Relaxed structures: Si0.84375Ge0.15625/Si0.90625Ge0.09375 on Si(001)

Each layer is strained to the substrate's lattice, and an alloy is one quasirandom cell.

A superlattice of the two layers (Ge11Si85), relaxed in r2SCAN:
96
Lattice="7.682 0 0 0 7.682 0 0 0 32.8473" pbc="T T T"
Ge 3.842 0.007 0.688
Si 0.023 3.843 0.678
Si 3.818 3.836 0.665
Si 0 7.681 0.699
Si 1.9 0.003 2.076
Si 5.782 0.003 2.079
Si 1.925 3.837 2.053
Ge 5.757 3.838 2.055
Si 1.918 1.924 3.432
Si 1.942 5.758 3.414
Si 5.74 5.781 3.436
Si 5.764 1.901 3.454
Si 0.004 1.92 4.803
Si 3.837 1.917 4.798
Ge 0.004 5.762 4.81
Si 3.837 5.765 4.804
Si 0.003 0.03 6.188
Si 3.837 0.006 6.168
Si 0 3.812 6.182
Si 3.841 3.836 6.162
Si 1.924 0.012 7.535
Si 5.758 0.012 7.535
Si 1.92 3.83 7.529
Si 5.762 3.83 7.529
Si 1.92 1.921 8.909
Si 5.762 1.925 8.914
Si 1.915 5.763 8.861
Si 5.767 5.759 8.866
Si 0.003 1.917 10.281
Si 3.837 1.941 10.26
Ge 3.838 5.74 10.256
Ge 0.003 5.765 10.28
Si 0.001 0.026 11.678
Ge 3.841 0.03 11.674
Si 0.024 3.816 11.656
Si 3.817 3.813 11.65
Si 1.923 3.828 13.033
Ge 5.758 3.829 13.033
Si 1.899 0.011 13.056
Si 5.783 0.012 13.057
Si 1.917 1.924 14.422
Si 5.766 1.901 14.443
Si 1.942 5.757 14.383
Si 5.74 5.78 14.404
Si 0.004 1.922 15.793
Si 3.838 1.917 15.783
Ge 0.003 5.759 15.78
Si 3.837 5.764 15.771
Si 3.842 3.841 17.137
Si 3.839 7.681 17.141
Si 0.003 0.021 17.164
Si -0.001 3.819 17.169
Si 1.927 0.004 18.505
Si 5.756 0.002 18.51
Si 1.929 3.836 18.508
Si 5.754 3.838 18.513
Si 1.925 1.916 19.869
Si 5.757 1.919 19.875
Si 1.923 5.765 19.856
Si 5.759 5.761 19.871
Si 0.004 1.916 21.224
Si 3.837 1.915 21.237
Si 0.009 5.764 21.221
Si 3.832 5.765 21.226
Si 0.005 0 22.589
Si 0.029 3.839 22.568
Si 3.812 3.845 22.578
Si 3.836 7.676 22.6
Ge 5.766 3.862 23.941
Si 5.766 7.661 23.943
Si 1.916 0.003 23.965
Si 1.916 3.837 23.964
Si 1.92 1.919 25.337
Si 1.897 5.762 25.315
Si 5.786 5.785 25.335
Ge 5.761 1.894 25.358
Si 0.028 1.916 26.727
Si 3.812 1.917 26.731
Si 0.005 5.767 26.705
Ge 3.837 5.766 26.709
Si 3.833 0.021 28.105
Si 0.004 3.845 28.069
Si 3.837 3.821 28.098
Si 0.008 7.679 28.08
Si 5.767 0.003 29.445
Si 1.912 3.844 29.446
Si 5.77 3.839 29.438
Si 1.914 7.68 29.453
Si 1.908 1.922 30.802
Si 5.774 1.925 30.805
Si 1.915 5.762 30.809
Si 5.766 5.758 30.803
Si 3.838 1.941 32.139
Si 0.003 1.918 32.181
Si 3.84 5.743 32.15
Si 0.001 5.764 32.173
